Relaxed surfaces of SrGa12O19 (P63/mmc)

Miller indices refer to the conventional cell with roughly a = 5.8 Å, c = 22.8 Å. A slab's termination, or an adsorbate's site, needn't be the most stable one. Unless it was free, the lattice is the bulk crystal's, which may come from another functional.

A (10-10) slab (48 Ga, 76 O and 4 Sr atoms), relaxed in r2SCAN with the first 90 atoms held:
128
Lattice="5.7988 0 0 0 22.7779 0 0 0 27.1179" pbc="T T F"
Sr 3.267 5.694 6.519
O 0.084 5.694 6.737
O 2.077 3.603 7.15
O 2.077 7.786 7.15
O 5.099 2.579 7.326
O 5.099 8.81 7.326
Ga 0.407 4.251 7.97
Ga 0.407 7.138 7.97
Ga 3.31 2.678 8.069
Ga 3.31 8.711 8.069
Ga 5.76 0.876 8.175
Ga 5.76 10.513 8.175
O 5.776 12.534 8.18
O 5.776 21.632 8.18
O 2.892 12.762 8.299
O 2.892 21.405 8.299
O 4.282 5.694 8.689
O 1.565 1.205 8.994
O 1.565 10.184 8.994
Ga 1.375 13.668 9.008
Ga 4.405 13.682 9.012
Ga 1.375 20.499 9.008
Ga 4.405 20.484 9.012
O 4.178 1.165 9.107
O 1.227 5.694 9.075
O 4.178 10.224 9.107
Ga 2.899 0 9.798
O 0 3.422 9.843
O 2.899 3.42 9.798
Ga 2.899 5.694 9.798
O 0 7.967 9.843
O 2.899 7.969 9.798
Ga 2.899 11.389 9.798
O 0 14.811 9.753
O 2.899 14.809 9.798
Ga 2.899 17.083 9.798
O 0 19.356 9.753
O 2.899 19.358 9.798
Ga 1.437 2.495 10.642
Ga 4.362 2.495 10.642
Ga 1.437 8.894 10.642
Ga 4.362 8.894 10.642
O 1.548 12.586 10.578
O 4.251 12.586 10.578
O 1.548 21.58 10.578
O 4.251 21.58 10.578
O 1.314 17.083 10.713
O 4.485 17.083 10.713
O 2.899 1.198 11.359
O 2.899 10.191 11.359
O 0 1.259 11.472
Sr 0 5.694 11.472
O 0 10.13 11.472
Ga 0 12.01 11.472
Ga 2.899 13.884 11.487
Ga 0 15.716 11.472
Ga 0 18.451 11.472
Ga 2.899 20.283 11.487
Ga 0 22.157 11.472
O 2.899 5.694 11.629
O 1.411 3.422 12.286
O 4.388 3.422 12.286
O 1.411 7.967 12.286
O 4.388 7.967 12.286
O 1.489 14.811 12.331
O 4.31 14.811 12.331
O 1.489 19.356 12.331
O 4.31 19.356 12.331
O 0 17.083 12.989
Ga 2.899 0.621 13.146
Ga 0 2.495 13.131
Ga 2.899 4.327 13.146
Ga 2.899 7.062 13.146
Ga 0 8.894 13.131
Ga 2.899 10.768 13.146
O 2.899 12.648 13.146
Sr 2.899 17.083 13.146
O 2.899 21.519 13.146
O 0 12.586 13.259
O 0 21.58 13.259
O 1.586 5.694 13.904
O 4.213 5.694 13.904
O 1.352 1.198 14.04
O 4.447 1.198 14.04
O 1.352 10.191 14.04
O 4.447 10.191 14.04
Ga 1.462 13.884 13.976
Ga 4.336 13.884 13.976
Ga 1.462 20.283 13.976
Ga 4.336 20.283 13.976
Ga 0 5.952 14.626
O 0.052 14.816 14.82
O 2.914 14.762 14.822
Ga 5.762 16.919 14.816
O 0.009 19.408 14.782
O 2.903 19.378 14.783
O 5.795 3.533 14.903
O 5.792 7.869 14.943
Ga 5.714 11.429 14.891
Ga 5.772 22.763 14.945
O 2.895 3.43 14.986
O 2.886 8.036 15.143
O 1.25 12.558 15.538
O 4.091 16.975 15.513
Ga 1.461 2.39 15.601
Ga 4.323 2.392 15.604
O 4.405 12.588 15.573
Ga 1.504 9.175 15.685
Ga 4.253 9.162 15.7
O 1.307 21.613 15.682
O 4.416 21.626 15.65
O 1.376 17.092 15.858
Ga 2.872 22.312 16.22
O 5.788 1.406 16.326
O 5.771 10.035 16.347
O 2.884 1.337 16.502
O 2.868 10.32 16.52
Ga 2.854 12.249 16.473
Ga 0.579 14.117 16.589
Ga 3.027 18.315 16.633
Ga 0.2 19.808 16.592
Ga 3.436 15.502 16.701
O 2.314 13.863 17.352
O 4.616 19.059 17.425
O 5.111 14.954 17.499
O 1.696 19.401 17.481
O 2.905 16.797 17.892
Sr 0.434 17.186 18.156

A (10-10) slab (48 Ga, 76 O and 4 Sr atoms), relaxed in HSE06+D4 with the first 90 atoms held:
128
Lattice="5.7988 0 0 0 22.7779 0 0 0 27.1179" pbc="T T F"
Sr 3.267 5.694 6.519
O 0.084 5.694 6.737
O 2.077 3.603 7.15
O 2.077 7.786 7.15
O 5.099 2.579 7.326
O 5.099 8.81 7.326
Ga 0.407 4.251 7.97
Ga 0.407 7.138 7.97
Ga 3.31 2.678 8.069
Ga 3.31 8.711 8.069
Ga 5.76 0.876 8.175
Ga 5.76 10.513 8.175
O 5.776 12.534 8.18
O 5.776 21.632 8.18
O 2.892 12.762 8.299
O 2.892 21.405 8.299
O 4.282 5.694 8.689
O 1.565 1.205 8.994
O 1.565 10.184 8.994
Ga 1.375 13.668 9.008
Ga 4.405 13.682 9.012
Ga 1.375 20.499 9.008
Ga 4.405 20.484 9.012
O 4.178 1.165 9.107
O 1.227 5.694 9.075
O 4.178 10.224 9.107
Ga 2.899 0 9.798
O 0 3.422 9.843
O 2.899 3.42 9.798
Ga 2.899 5.694 9.798
O 0 7.967 9.843
O 2.899 7.969 9.798
Ga 2.899 11.389 9.798
O 0 14.811 9.753
O 2.899 14.809 9.798
Ga 2.899 17.083 9.798
O 0 19.356 9.753
O 2.899 19.358 9.798
Ga 1.437 2.495 10.642
Ga 4.362 2.495 10.642
Ga 1.437 8.894 10.642
Ga 4.362 8.894 10.642
O 1.548 12.586 10.578
O 4.251 12.586 10.578
O 1.548 21.58 10.578
O 4.251 21.58 10.578
O 1.314 17.083 10.713
O 4.485 17.083 10.713
O 2.899 1.198 11.359
O 2.899 10.191 11.359
O 0 1.259 11.472
Sr 0 5.694 11.472
O 0 10.13 11.472
Ga 0 12.01 11.472
Ga 2.899 13.884 11.487
Ga 0 15.716 11.472
Ga 0 18.451 11.472
Ga 2.899 20.283 11.487
Ga 0 22.157 11.472
O 2.899 5.694 11.629
O 1.411 3.422 12.286
O 4.388 3.422 12.286
O 1.411 7.967 12.286
O 4.388 7.967 12.286
O 1.489 14.811 12.331
O 4.31 14.811 12.331
O 1.489 19.356 12.331
O 4.31 19.356 12.331
O 0 17.083 12.989
Ga 2.899 0.621 13.146
Ga 0 2.495 13.131
Ga 2.899 4.327 13.146
Ga 2.899 7.062 13.146
Ga 0 8.894 13.131
Ga 2.899 10.768 13.146
O 2.899 12.648 13.146
Sr 2.899 17.083 13.146
O 2.899 21.519 13.146
O 0 12.586 13.259
O 0 21.58 13.259
O 1.586 5.694 13.904
O 4.213 5.694 13.904
O 1.352 1.198 14.04
O 4.447 1.198 14.04
O 1.352 10.191 14.04
O 4.447 10.191 14.04
Ga 1.462 13.884 13.976
Ga 4.336 13.884 13.976
Ga 1.462 20.283 13.976
Ga 4.336 20.283 13.976
Ga 0 5.694 14.659
O 0.046 14.832 14.785
O 2.92 14.819 14.783
Ga 5.794 17.083 14.801
O 0.046 19.335 14.785
O 2.92 19.348 14.783
O 5.789 3.533 14.939
O 5.789 7.856 14.939
Ga 5.706 11.423 14.887
Ga 5.706 22.744 14.887
O 2.884 3.347 15.116
O 2.884 8.042 15.116
O 1.231 12.58 15.52
O 4.119 17.083 15.502
O 1.231 21.586 15.52
O 4.411 12.63 15.585
O 4.411 21.537 15.585
Ga 1.488 2.232 15.654
Ga 4.272 2.257 15.664
Ga 4.272 9.132 15.664
Ga 1.488 9.157 15.654
O 1.356 17.083 15.925
O 5.766 1.34 16.324
O 5.766 10.049 16.324
Ga 2.828 12.295 16.435
Ga 2.828 21.872 16.435
O 2.862 1.033 16.466
O 2.862 10.356 16.466
Ga 0.464 14.144 16.519
Ga 0.464 20.023 16.519
Ga 3.338 15.649 16.622
Ga 3.338 18.518 16.622
O 2.223 13.998 17.268
O 2.223 20.169 17.268
O 5.007 15.021 17.436
O 5.007 19.146 17.436
O 2.992 17.083 17.843
Sr 0.421 17.083 18.09

A (10-10) slab with OH added as an adsorbate (48 Ga, 1 H, 77 O and 4 Sr atoms, net moment 1 μB), relaxed in HSE06+D4 with the first 90 atoms held:
130
Lattice="5.7988 0 0 0 22.7779 0 0 0 27.1179" pbc="T T F"
Sr 3.267 5.694 6.519
O 0.084 5.694 6.737
O 2.077 3.603 7.15
O 2.077 7.786 7.15
O 5.099 2.579 7.326
O 5.099 8.81 7.326
Ga 0.407 4.251 7.97
Ga 0.407 7.138 7.97
Ga 3.31 2.678 8.069
Ga 3.31 8.711 8.069
Ga 5.76 0.876 8.175
Ga 5.76 10.513 8.175
O 5.776 12.534 8.18
O 5.776 21.632 8.18
O 2.892 12.762 8.299
O 2.892 21.405 8.299
O 4.282 5.694 8.689
O 1.565 1.205 8.994
O 1.565 10.184 8.994
Ga 1.375 13.668 9.008
Ga 4.405 13.682 9.012
Ga 1.375 20.499 9.008
Ga 4.405 20.484 9.012
O 4.178 1.165 9.107
O 1.227 5.694 9.075
O 4.178 10.224 9.107
Ga 2.899 0 9.798
O 0 3.422 9.843
O 2.899 3.42 9.798
Ga 2.899 5.694 9.798
O 0 7.967 9.843
O 2.899 7.969 9.798
Ga 2.899 11.389 9.798
O 0 14.811 9.753
O 2.899 14.809 9.798
Ga 2.899 17.083 9.798
O 0 19.356 9.753
O 2.899 19.358 9.798
Ga 1.437 2.495 10.642
Ga 4.362 2.495 10.642
Ga 1.437 8.894 10.642
Ga 4.362 8.894 10.642
O 1.548 12.586 10.578
O 4.251 12.586 10.578
O 1.548 21.58 10.578
O 4.251 21.58 10.578
O 1.314 17.083 10.713
O 4.485 17.083 10.713
O 2.899 1.198 11.359
O 2.899 10.191 11.359
O 0 1.259 11.472
Sr 0 5.694 11.472
O 0 10.13 11.472
Ga 0 12.01 11.472
Ga 2.899 13.884 11.487
Ga 0 15.716 11.472
Ga 0 18.451 11.472
Ga 2.899 20.283 11.487
Ga 0 22.157 11.472
O 2.899 5.694 11.629
O 1.411 3.422 12.286
O 4.388 3.422 12.286
O 1.411 7.967 12.286
O 4.388 7.967 12.286
O 1.489 14.811 12.331
O 4.31 14.811 12.331
O 1.489 19.356 12.331
O 4.31 19.356 12.331
O 0 17.083 12.989
Ga 2.899 0.621 13.146
Ga 0 2.495 13.131
Ga 2.899 4.327 13.146
Ga 2.899 7.062 13.146
Ga 0 8.894 13.131
Ga 2.899 10.768 13.146
O 2.899 12.648 13.146
Sr 2.899 17.083 13.146
O 2.899 21.519 13.146
O 0 12.586 13.259
O 0 21.58 13.259
O 1.586 5.694 13.904
O 4.213 5.694 13.904
O 1.352 1.198 14.04
O 4.447 1.198 14.04
O 1.352 10.191 14.04
O 4.447 10.191 14.04
Ga 1.462 13.884 13.976
Ga 4.336 13.884 13.976
Ga 1.462 20.283 13.976
Ga 4.336 20.283 13.976
Ga 0 5.655 14.642
O 2.901 19.316 14.713
O 0.065 14.804 14.837
O 2.93 14.808 14.775
Ga 5.768 17.2 14.793
O 5.782 19.309 14.775
O 0.002 3.59 14.933
O 5.79 7.872 14.93
Ga 5.703 11.408 14.884
Ga 0.017 22.744 14.942
O 2.903 3.423 14.956
O 2.885 8.025 15.074
O 1.245 12.544 15.501
Ga 1.509 2.344 15.6
Ga 4.304 2.346 15.6
Ga 1.477 9.119 15.637
Ga 4.285 9.092 15.648
O 4.391 12.602 15.571
O 1.377 21.568 15.568
O 4.217 16.984 15.694
O 1.542 17.114 15.691
O 4.495 21.526 15.684
O 0.008 1.406 16.276
O 5.766 10.038 16.321
O 2.912 1.31 16.416
Ga 2.829 12.164 16.429
Ga 2.812 18.453 16.445
O 2.864 10.271 16.48
Ga 0.524 14.08 16.563
Ga 3.43 15.375 16.552
Ga 5.687 20.065 16.554
Ga 2.877 22.216 16.568
O 2.286 13.824 17.279
O 4.329 19.12 17.351
O 1.348 19.311 17.366
O 5.038 14.937 17.483
O 2.465 16.634 17.631
Sr 0.035 17.309 17.984
H 2.499 20.811 18.295
O 2.794 21.731 18.267

A (10-10) slab (48 Ga, 76 O and 4 Sr atoms), relaxed in RPBE with the first 76 atoms held:
128
Lattice="5.9261 0 0 0 23.396 0 0 0 27.375" pbc="T T F"
Ga 2.963 0 11.121
O 2.963 3.482 11.121
Ga 2.963 5.849 11.121
O 2.963 8.216 11.121
Ga 2.963 11.698 11.121
O 0 15.216 11.067
O 2.963 15.18 11.121
Ga 2.963 17.547 11.121
O 0 19.878 11.067
O 2.963 19.914 11.121
O 0 3.518 11.176
O 0 8.18 11.176
O 1.578 12.921 11.921
O 4.348 12.921 11.921
O 1.578 22.173 11.921
O 4.348 22.173 11.921
Ga 1.466 2.557 11.985
Ga 4.46 2.557 11.985
Ga 1.466 9.141 11.985
Ga 4.46 9.141 11.985
O 1.345 17.547 12.056
O 4.581 17.547 12.056
O 2.963 1.223 12.72
O 2.963 10.475 12.72
O 0 1.301 12.832
Sr 0 5.849 12.832
O 0 10.397 12.832
Ga 0 12.321 12.832
Ga 2.963 14.255 12.85
Ga 0 16.129 12.832
Ga 0 18.965 12.832
Ga 2.963 20.839 12.85
Ga 0 22.773 12.832
O 2.963 5.849 12.99
O 1.434 3.518 13.66
O 4.492 3.518 13.66
O 1.434 8.18 13.66
O 4.492 8.18 13.66
O 1.529 15.216 13.715
O 4.397 15.216 13.715
O 1.529 19.878 13.715
O 4.397 19.878 13.715
O 0 17.547 14.385
Ga 2.963 0.623 14.543
Ga 0 2.557 14.525
Ga 2.963 4.431 14.543
Ga 2.963 7.267 14.543
Ga 0 9.141 14.525
Ga 2.963 11.075 14.543
O 2.963 12.999 14.543
Sr 2.963 17.547 14.543
O 2.963 22.095 14.543
O 0 12.921 14.655
O 0 22.173 14.655
O 1.618 5.849 15.319
O 4.308 5.849 15.319
Ga 1.497 14.255 15.389
Ga 4.429 14.255 15.389
Ga 1.497 20.839 15.389
Ga 4.429 20.839 15.389
O 1.385 1.223 15.454
O 4.541 1.223 15.454
O 1.385 10.475 15.454
O 4.541 10.475 15.454
O 2.963 15.216 16.199
O 2.963 19.878 16.199
Ga 0 0 16.254
O 0 3.482 16.254
O 2.963 3.518 16.308
Ga 0 5.849 16.254
O 0 8.216 16.254
O 2.963 8.18 16.308
Ga 0 11.698 16.254
O 0 15.18 16.254
Ga 0 17.547 16.254
O 0 19.914 16.254
Sr 3.475 6.024 7.767
O 0.045 5.776 8.079
O 4.709 9.683 8.258
O 3.834 3.639 8.37
O 2.034 7.942 8.481
O 0.73 2.602 8.591
Ga 2.562 2.731 9.331
Ga 5.532 4.251 9.294
Ga 3.108 9.264 9.295
Ga 5.734 10.927 9.32
Ga 0.562 7.097 9.433
O 5.881 12.958 9.417
O 0.028 22.194 9.444
Ga 0.05 0.85 9.477
O 2.95 13.1 9.599
O 2.973 21.992 9.59
O 4.47 5.842 10.121
O 1.6 10.48 10.083
O 4.336 1.229 10.285
Ga 1.399 14.032 10.315
Ga 4.493 14.058 10.33
Ga 1.428 21.045 10.326
Ga 4.519 21.06 10.322
O 1.664 1.188 10.416
O 1.292 5.727 10.473
O 4.34 10.535 10.576
O 1.296 12.892 16.984
O 4.205 17.545 16.963
O 1.295 22.201 16.982
Ga 1.538 2.347 17.053
Ga 4.367 2.331 17.056
Ga 1.537 9.352 17.051
Ga 4.368 9.366 17.055
O 4.551 12.925 17.072
O 4.548 22.171 17.067
O 1.373 17.556 17.4
O 5.917 1.403 17.784
O 5.916 10.294 17.785
O 2.937 1.202 17.93
O 2.938 10.497 17.931
Ga 2.926 12.573 17.899
Ga 2.925 22.515 17.899
Ga 0.46 14.466 18.028
Ga 0.462 20.618 18.029
Ga 3.437 16.05 18.129
Ga 3.435 19.033 18.127
O 2.276 14.347 18.792
O 2.275 20.746 18.792
O 5.143 15.422 18.98
O 5.14 19.668 18.979
O 3.067 17.542 19.361
Sr 0.454 17.544 19.597

A (10-10) slab with H added as an adsorbate (48 Ga, 1 H, 76 O and 4 Sr atoms, net moment 0.3 μB), relaxed in RPBE with the first 102 atoms held:
129
Lattice="5.9261 0 0 0 23.396 0 0 0 27.375" pbc="T T F"
Sr 3.475 6.024 6.517
O 0.045 5.776 6.829
O 4.709 9.683 7.008
O 3.834 3.639 7.12
O 2.034 7.942 7.231
O 0.73 2.602 7.341
Ga 5.532 4.251 8.044
Ga 3.108 9.264 8.045
Ga 2.562 2.731 8.081
Ga 5.734 10.927 8.07
Ga 0.05 0.85 8.227
Ga 0.562 7.097 8.183
O 5.881 12.958 8.167
O 0.028 22.194 8.194
O 2.95 13.1 8.349
O 2.973 21.992 8.34
O 1.6 10.48 8.833
O 4.47 5.842 8.871
O 4.336 1.229 9.035
Ga 1.399 14.032 9.065
Ga 4.493 14.058 9.08
Ga 1.428 21.045 9.076
Ga 4.519 21.06 9.072
O 1.664 1.188 9.166
O 1.292 5.727 9.223
O 4.34 10.535 9.326
O 0 15.216 9.817
O 0 19.878 9.817
Ga 2.963 0 9.871
O 0 3.518 9.926
O 2.963 3.482 9.871
Ga 2.963 5.849 9.871
O 0 8.18 9.926
O 2.963 8.216 9.871
Ga 2.963 11.698 9.871
O 2.963 15.18 9.871
Ga 2.963 17.547 9.871
O 2.963 19.914 9.871
Ga 1.466 2.557 10.735
Ga 4.46 2.557 10.735
Ga 1.466 9.141 10.735
Ga 4.46 9.141 10.735
O 1.578 12.921 10.671
O 4.348 12.921 10.671
O 1.578 22.173 10.671
O 4.348 22.173 10.671
O 1.345 17.547 10.806
O 4.581 17.547 10.806
O 2.963 1.223 11.47
O 2.963 10.475 11.47
O 0 1.301 11.582
Sr 0 5.849 11.582
O 0 10.397 11.582
Ga 0 12.321 11.582
Ga 2.963 14.255 11.6
Ga 0 16.129 11.582
Ga 0 18.965 11.582
Ga 2.963 20.839 11.6
Ga 0 22.773 11.582
O 2.963 5.849 11.74
O 1.434 3.518 12.41
O 4.492 3.518 12.41
O 1.434 8.18 12.41
O 4.492 8.18 12.41
O 1.529 15.216 12.465
O 4.397 15.216 12.465
O 1.529 19.878 12.465
O 4.397 19.878 12.465
O 0 17.547 13.135
Ga 2.963 0.623 13.293
Ga 0 2.557 13.275
Ga 2.963 4.431 13.293
Ga 2.963 7.267 13.293
Ga 0 9.141 13.275
Ga 2.963 11.075 13.293
O 2.963 12.999 13.293
Sr 2.963 17.547 13.293
O 2.963 22.095 13.293
O 0 12.921 13.405
O 0 22.173 13.405
O 1.618 5.849 14.069
O 4.308 5.849 14.069
Ga 1.497 14.255 14.139
Ga 4.429 14.255 14.139
Ga 1.497 20.839 14.139
Ga 4.429 20.839 14.139
O 1.385 1.223 14.204
O 4.541 1.223 14.204
O 1.385 10.475 14.204
O 4.541 10.475 14.204
O 2.963 15.216 14.949
O 2.963 19.878 14.949
Ga 0 0 15.004
O 0 3.482 15.004
Ga 0 5.849 15.004
O 0 8.216 15.004
Ga 0 11.698 15.004
O 0 15.18 15.004
Ga 0 17.547 15.004
O 0 19.914 15.004
O 2.963 3.518 15.058
O 2.963 8.18 15.058
O 1.338 12.864 15.689
Ga 1.504 2.467 15.781
Ga 4.421 2.463 15.778
Ga 1.523 9.315 15.781
Ga 4.394 9.321 15.785
O 4.542 22.098 15.798
O 4.57 12.931 15.874
O 4.251 17.518 15.88
O 1.406 22.06 15.939
O 1.226 17.416 16.313
O 0.001 1.373 16.498
O 5.921 10.305 16.529
O 2.946 10.448 16.706
Ga 2.939 12.385 16.657
Ga 0.172 20.75 16.732
Ga 3.159 21.067 16.68
Ga 0.424 14.273 16.762
Ga 2.762 18.333 16.845
Ga 3.413 15.54 17.029
O 2.961 2.02 17.076
H 2.955 1.148 17.505
O 2.275 14.067 17.615
O 1.829 19.946 17.553
O 4.61 20.158 17.698
O 5.155 15.178 17.8
O 3.108 17.057 18.216
Sr 5.556 17.594 18.28

A (10-10) slab with H added as an adsorbate (48 Ga, 1 H, 76 O and 4 Sr atoms, net moment 0.3 μB), relaxed in RPBE with the first 102 atoms held:
129
Lattice="5.9261 0 0 0 23.396 0 0 0 27.375" pbc="T T F"
Sr 3.475 6.024 6.517
O 0.045 5.776 6.829
O 4.709 9.683 7.008
O 3.834 3.639 7.12
O 2.034 7.942 7.231
O 0.73 2.602 7.341
Ga 5.532 4.251 8.044
Ga 3.108 9.264 8.045
Ga 2.562 2.731 8.081
Ga 5.734 10.927 8.07
Ga 0.05 0.85 8.227
Ga 0.562 7.097 8.183
O 5.881 12.958 8.167
O 0.028 22.194 8.194
O 2.95 13.1 8.349
O 2.973 21.992 8.34
O 1.6 10.48 8.833
O 4.47 5.842 8.871
O 4.336 1.229 9.035
Ga 1.399 14.032 9.065
Ga 4.493 14.058 9.08
Ga 1.428 21.045 9.076
Ga 4.519 21.06 9.072
O 1.664 1.188 9.166
O 1.292 5.727 9.223
O 4.34 10.535 9.326
O 0 15.216 9.817
O 0 19.878 9.817
Ga 2.963 0 9.871
O 0 3.518 9.926
O 2.963 3.482 9.871
Ga 2.963 5.849 9.871
O 0 8.18 9.926
O 2.963 8.216 9.871
Ga 2.963 11.698 9.871
O 2.963 15.18 9.871
Ga 2.963 17.547 9.871
O 2.963 19.914 9.871
Ga 1.466 2.557 10.735
Ga 4.46 2.557 10.735
Ga 1.466 9.141 10.735
Ga 4.46 9.141 10.735
O 1.578 12.921 10.671
O 4.348 12.921 10.671
O 1.578 22.173 10.671
O 4.348 22.173 10.671
O 1.345 17.547 10.806
O 4.581 17.547 10.806
O 2.963 1.223 11.47
O 2.963 10.475 11.47
O 0 1.301 11.582
Sr 0 5.849 11.582
O 0 10.397 11.582
Ga 0 12.321 11.582
Ga 2.963 14.255 11.6
Ga 0 16.129 11.582
Ga 0 18.965 11.582
Ga 2.963 20.839 11.6
Ga 0 22.773 11.582
O 2.963 5.849 11.74
O 1.434 3.518 12.41
O 4.492 3.518 12.41
O 1.434 8.18 12.41
O 4.492 8.18 12.41
O 1.529 15.216 12.465
O 4.397 15.216 12.465
O 1.529 19.878 12.465
O 4.397 19.878 12.465
O 0 17.547 13.135
Ga 2.963 0.623 13.293
Ga 0 2.557 13.275
Ga 2.963 4.431 13.293
Ga 2.963 7.267 13.293
Ga 0 9.141 13.275
Ga 2.963 11.075 13.293
O 2.963 12.999 13.293
Sr 2.963 17.547 13.293
O 2.963 22.095 13.293
O 0 12.921 13.405
O 0 22.173 13.405
O 1.618 5.849 14.069
O 4.308 5.849 14.069
Ga 1.497 14.255 14.139
Ga 4.429 14.255 14.139
Ga 1.497 20.839 14.139
Ga 4.429 20.839 14.139
O 1.385 1.223 14.204
O 4.541 1.223 14.204
O 1.385 10.475 14.204
O 4.541 10.475 14.204
O 2.963 15.216 14.949
O 2.963 19.878 14.949
Ga 0 0 15.004
O 0 3.482 15.004
Ga 0 5.849 15.004
O 0 8.216 15.004
Ga 0 11.698 15.004
O 0 15.18 15.004
Ga 0 17.547 15.004
O 0 19.914 15.004
O 2.963 3.518 15.058
O 2.963 8.18 15.058
O 1.337 22.23 15.688
Ga 1.524 2.384 15.783
Ga 4.394 2.377 15.786
Ga 1.613 9.212 15.827
Ga 4.312 9.214 15.826
O 4.555 12.983 15.8
O 1.377 13.012 15.946
O 4.255 17.581 15.884
O 4.573 22.162 15.874
O 1.235 17.659 16.308
O 5.922 1.393 16.53
O 5.925 10.345 16.581
O 2.945 1.245 16.704
Ga 3.144 13.965 16.694
Ga 0.16 14.354 16.73
Ga 2.939 22.7 16.66
Ga 2.774 16.723 16.835
Ga 0.415 20.822 16.759
O 2.963 9.832 16.994
Ga 3.405 19.529 17.02
H 0.005 10.72 17.478
O 1.823 15.115 17.548
O 2.27 21.011 17.609
O 4.586 14.919 17.691
O 5.145 19.914 17.794
O 3.108 18.01 18.207
Sr 5.564 17.517 18.279

A (10-10) slab (48 Ga, 76 O and 4 Sr atoms), relaxed in RPBE with the first 102 atoms held:
128
Lattice="5.9261 0 0 0 23.396 0 0 0 27.375" pbc="T T F"
Sr 3.475 6.024 6.517
O 0.045 5.776 6.829
O 4.709 9.683 7.008
O 3.834 3.639 7.12
O 2.034 7.942 7.231
O 0.73 2.602 7.341
Ga 5.532 4.251 8.044
Ga 3.108 9.264 8.045
Ga 2.562 2.731 8.081
Ga 5.734 10.927 8.07
Ga 0.05 0.85 8.227
Ga 0.562 7.097 8.183
O 5.881 12.958 8.167
O 0.028 22.194 8.194
O 2.95 13.1 8.349
O 2.973 21.992 8.34
O 1.6 10.48 8.833
O 4.47 5.842 8.871
O 4.336 1.229 9.035
Ga 1.399 14.032 9.065
Ga 4.493 14.058 9.08
Ga 1.428 21.045 9.076
Ga 4.519 21.06 9.072
O 1.664 1.188 9.166
O 1.292 5.727 9.223
O 4.34 10.535 9.326
O 0 15.216 9.817
O 0 19.878 9.817
Ga 2.963 0 9.871
O 0 3.518 9.926
O 2.963 3.482 9.871
Ga 2.963 5.849 9.871
O 0 8.18 9.926
O 2.963 8.216 9.871
Ga 2.963 11.698 9.871
O 2.963 15.18 9.871
Ga 2.963 17.547 9.871
O 2.963 19.914 9.871
Ga 1.466 2.557 10.735
Ga 4.46 2.557 10.735
Ga 1.466 9.141 10.735
Ga 4.46 9.141 10.735
O 1.578 12.921 10.671
O 4.348 12.921 10.671
O 1.578 22.173 10.671
O 4.348 22.173 10.671
O 1.345 17.547 10.806
O 4.581 17.547 10.806
O 2.963 1.223 11.47
O 2.963 10.475 11.47
O 0 1.301 11.582
Sr 0 5.849 11.582
O 0 10.397 11.582
Ga 0 12.321 11.582
Ga 2.963 14.255 11.6
Ga 0 16.129 11.582
Ga 0 18.965 11.582
Ga 2.963 20.839 11.6
Ga 0 22.773 11.582
O 2.963 5.849 11.74
O 1.434 3.518 12.41
O 4.492 3.518 12.41
O 1.434 8.18 12.41
O 4.492 8.18 12.41
O 1.529 15.216 12.465
O 4.397 15.216 12.465
O 1.529 19.878 12.465
O 4.397 19.878 12.465
O 0 17.547 13.135
Ga 2.963 0.623 13.293
Ga 0 2.557 13.275
Ga 2.963 4.431 13.293
Ga 2.963 7.267 13.293
Ga 0 9.141 13.275
Ga 2.963 11.075 13.293
O 2.963 12.999 13.293
Sr 2.963 17.547 13.293
O 2.963 22.095 13.293
O 0 12.921 13.405
O 0 22.173 13.405
O 1.618 5.849 14.069
O 4.308 5.849 14.069
Ga 1.497 14.255 14.139
Ga 4.429 14.255 14.139
Ga 1.497 20.839 14.139
Ga 4.429 20.839 14.139
O 1.385 1.223 14.204
O 4.541 1.223 14.204
O 1.385 10.475 14.204
O 4.541 10.475 14.204
O 2.963 15.216 14.949
O 2.963 19.878 14.949
Ga 0 0 15.004
O 0 3.482 15.004
Ga 0 5.849 15.004
O 0 8.216 15.004
Ga 0 11.698 15.004
O 0 15.18 15.004
Ga 0 17.547 15.004
O 0 19.914 15.004
O 2.963 3.518 15.058
O 2.963 8.18 15.058
O 1.321 12.875 15.71
Ga 1.527 9.321 15.785
Ga 4.387 9.329 15.787
O 4.549 12.92 15.816
O 4.248 17.472 15.839
O 4.562 22.048 15.819
Ga 1.573 2.396 15.898
Ga 4.357 2.397 15.895
O 1.403 22.03 15.899
O 1.287 17.453 16.262
O 0.003 1.312 16.469
O 5.92 10.3 16.528
Ga 2.946 12.418 16.636
O 2.944 10.466 16.694
Ga 0.093 20.769 16.719
Ga 3.069 21.174 16.69
Ga 0.507 14.359 16.778
Ga 2.81 18.452 16.826
O 2.966 1.864 17.029
Ga 3.471 15.652 16.982
O 2.329 14.143 17.578
O 1.75 19.992 17.561
O 4.501 20.072 17.629
O 5.197 15.233 17.782
O 3.151 17.145 18.183
Sr 5.612 17.678 18.276
